Relaxed crystal structures

Sc2Pt5Ga (Pbam), relaxed in r2SCAN:
{"group": "Pbam", "cell": {"a": 5.636, "b": 11.213, "c": 4.007}, "sites": [["Sc", "4g", 0.2011, 0.1379, 0], ["Pt", "2b", 0, 0, 0.5], ["Pt", "4g", 0.2066, 0.3898, 0], ["Pt", "4h", 0.0458, 0.7462, 0.5], ["Ga", "2d", 0, 0.5, 0.5]]}

Pt2Ga3 (P-3m1), relaxed in PBEsol:
{"group": "P-3m1", "cell": {"a": 4.242, "c": 5.22}, "sites": [["Pt", "2d", "1/3", "2/3", 0.1629], ["Ga", "1a", 0, 0, 0], ["Ga", "2d", "1/3", "2/3", 0.6432]]}

Sc3Pt5 (Cmmm), relaxed in r2SCAN:
{"group": "Cmmm", "cell": {"a": 7.512, "b": 8.286, "c": 4.292}, "sites": [["Sc", "2a", 0, 0, 0], ["Sc", "4j", 0, 0.2886, 0.5], ["Pt", "2b", 0.5, 0, 0], ["Pt", "4e", 0.25, 0.25, 0], ["Pt", "4h", 0.2151, 0, 0.5]]}

Sc2Pt5Ga (Cmmm), relaxed in r2SCAN:
{"group": "Cmmm", "cell": {"a": 7.638, "b": 8.217, "c": 4.039}, "sites": [["Ga", "2a", 0, 0, 0], ["Sc", "4j", 0, 0.2762, 0.5], ["Pt", "2b", 0.5, 0, 0], ["Pt", "4e", 0.25, 0.25, 0], ["Pt", "4h", 0.2205, 0, 0.5]]}

Pt2Ga (Pmma), relaxed in r2SCAN:
{"group": "Pmma", "cell": {"a": 16.552, "b": 3.922, "c": 5.519}, "sites": [["Pt", "2a", 0, 0, 0], ["Pt", "2f", 0.25, 0.5, 0.2354], ["Pt", "4i", 0.155, 0, 0.448], ["Pt", "4i", 0.1682, 0, 0.9414], ["Pt", "4j", 0.0687, 0.5, 0.7048], ["Ga", "2c", 0, 0, 0.5], ["Ga", "2f", 0.25, 0.5, 0.7068], ["Ga", "4j", 0.0934, 0.5, 0.1826]]}

Pt3Ga (P4/mbm), relaxed in r2SCAN:
{"group": "P4/mbm", "cell": {"a": 5.499, "c": 7.918}, "sites": [["Pt", "4e", 0, 0, 0.2454], ["Pt", "4g", 0.1894, 0.6894, 0], ["Pt", "4h", 0.2684, 0.7684, 0.5], ["Ga", "4f", 0, 0.5, 0.2632]]}
